Relaxed point defects in Nb5N6 (P63/mcm)

Each is one defect in a periodic cell, named by the atoms that it adds and removes. Nearby atoms may have rearranged, and its site needn't be the most stable one. Unless it was free, the lattice is the bulk crystal's, which may come from another functional.

Sb in place of one Nb atom (N48Nb39Sb), relaxed in r2SCAN:
88
Lattice="0 0 10.4047 10.4206 0 0 -5.2103 9.0245 0" pbc="T T T"
Nb 2.673 1.467 -0.001
Sb 0.003 3.01 0.003
Nb 5.211 3.022 0.002
Nb 5.214 6.018 0.002
Nb -0.002 6.094 0
Nb -2.611 7.516 0.001
Nb 2.618 7.515 0.001
N 8.642 0 1.275
N 6.092 1.54 1.285
N 0.933 1.573 1.294
N 8.715 2.922 1.293
N 3.5 2.972 1.276
N 0.781 4.533 1.295
N 6.041 4.514 1.272
N -1.713 6.056 1.277
N 3.497 6.053 1.272
N -4.318 7.487 1.272
N 0.895 7.495 1.285
N -1.768 9.018 1.286
Nb 6.902 0.001 2.609
Nb 4.369 1.465 2.609
Nb 9.577 1.456 2.637
Nb 6.959 3.048 2.618
Nb 1.772 3.054 2.637
Nb -0.92 4.519 2.637
Nb 4.297 4.515 2.605
Nb -3.447 5.976 2.605
Nb 1.768 5.991 2.619
Nb -0.842 7.563 2.609
Nb 4.369 7.564 2.605
Nb -3.508 9.015 2.619
N 0.895 1.529 3.94
N 6.096 1.539 3.94
N 3.501 2.979 3.941
N 8.695 2.977 3.939
N 0.839 4.522 3.94
N 6.038 4.519 3.937
N -1.72 6.055 3.941
N 3.503 6.053 3.937
N 0.893 7.493 3.94
N 6.099 7.482 3.937
N -1.77 9.022 3.94
N 3.437 9.02 3.941
Nb 2.606 1.506 5.204
Nb 7.82 1.507 5.203
Nb 0.003 3.01 5.204
Nb 5.213 3.003 5.203
Nb 0.003 6.016 5.203
Nb 5.213 6.018 5.204
Nb -2.597 7.526 5.203
Nb 2.602 7.525 5.203
N 4.33 1.539 6.466
N 9.531 1.53 6.468
N 1.731 2.977 6.468
N 6.925 2.979 6.466
N -0.833 4.523 6.468
N 4.389 4.519 6.47
N 1.725 6.055 6.467
N 6.924 6.054 6.47
N -0.887 7.493 6.466
N 4.328 7.482 6.47
N -3.431 9.02 6.466
N 1.776 9.022 6.466
Nb 3.524 0.001 7.798
Nb 0.849 1.456 7.771
Nb 6.057 1.465 7.798
Nb 3.468 3.048 7.788
Nb 8.654 3.054 7.771
Nb 0.925 4.52 7.771
Nb 6.13 4.514 7.802
Nb -1.762 5.992 7.788
Nb 3.453 5.976 7.802
Nb -4.364 7.564 7.802
Nb 0.848 7.564 7.798
Nb 3.514 9.015 7.788
N 1.784 0 9.131
N 4.335 1.54 9.12
N 9.494 1.574 9.115
N 1.712 2.922 9.114
N 6.926 2.971 9.132
N -0.777 4.533 9.114
N 4.386 4.513 9.135
N -3.491 6.054 9.134
N 1.718 6.058 9.132
N -0.89 7.498 9.119
N 4.324 7.487 9.135
N 1.774 9.017 9.12
Nb 7.754 1.467 10.404

Sb in place of one N atom (N47Nb40Sb), relaxed in r2SCAN:
88
Lattice="0 0 10.4047 10.4206 0 0 -5.2103 9.0245 0" pbc="T T T"
Nb 7.841 1.505 0.02
Nb 5.223 3 0.03
Nb 0.013 6.025 0.03
Nb 2.631 7.52 0.02
N 3.479 0 1.259
N 8.662 0 1.291
N 0.905 1.539 1.254
N 6.118 1.532 1.275
N -1.695 2.969 1.274
N 3.513 2.967 1.265
N 0.861 4.51 1.253
N 6.071 4.515 1.253
N -1.697 6.058 1.265
N 3.515 6.056 1.274
N -4.306 7.486 1.254
N 0.908 7.492 1.275
Nb 1.724 0 2.545
Nb 6.919 0 2.614
Nb -0.827 1.47 2.593
Nb 4.386 1.462 2.596
Nb 6.995 3.044 2.597
Nb 1.794 3.055 2.581
Nb -0.886 4.51 2.583
Nb 4.324 4.514 2.583
Nb -3.416 5.969 2.581
Nb 1.784 5.981 2.597
Nb -0.824 7.563 2.596
Nb 4.383 7.554 2.593
N 3.442 0 3.911
N 6.101 1.532 3.922
N 0.908 1.586 3.9
N -1.69 2.98 3.942
N 3.529 2.971 3.905
N 0.878 4.527 3.886
N 6.088 4.497 3.886
N 3.52 6.045 3.942
N -1.682 6.053 3.905
N 6.118 7.439 3.9
N 0.891 7.492 3.922
N 8.678 0 3.987
Nb 7.758 1.558 5.193
Nb 5.194 3.023 5.202
Nb 0.027 3.195 5.214
Nb 5.237 5.83 5.214
Nb -0.016 6.002 5.202
Nb 2.548 7.467 5.193
Nb 2.694 1.492 5.285
Nb -2.517 7.532 5.285
Sb 0.487 0 5.596
N 7.026 0 6.485
N 4.37 1.539 6.511
N 9.48 1.622 6.479
N 1.705 3.017 6.504
N 6.934 2.974 6.506
N -0.856 4.526 6.537
N 4.354 4.498 6.537
N 6.915 6.008 6.504
N 1.724 6.051 6.506
N 4.27 7.403 6.479
N -0.841 7.486 6.511
Nb 3.566 0 7.755
Nb 6.074 1.46 7.831
Nb 3.454 3.05 7.829
Nb 0.919 4.533 7.834
Nb 6.129 4.492 7.834
Nb -1.756 5.975 7.829
Nb 0.863 7.564 7.831
Nb 8.724 0 7.859
Nb 0.832 1.551 7.877
Nb 8.644 3.066 7.851
Nb 3.434 5.958 7.851
Nb 6.043 7.474 7.877
N 1.798 0 9.06
N 6.995 0 9.157
N 4.332 1.547 9.153
N 9.516 1.517 9.168
N 1.771 3.013 9.176
N 6.934 2.967 9.168
N -0.824 4.523 9.174
N 4.387 4.501 9.174
N -3.439 6.011 9.176
N 1.724 6.058 9.168
N -0.878 7.478 9.153
N 4.306 7.507 9.168
Nb 2.624 1.479 10.384
Nb 0.024 3 10.39
Nb 5.234 6.024 10.39
Nb -2.586 7.546 10.384
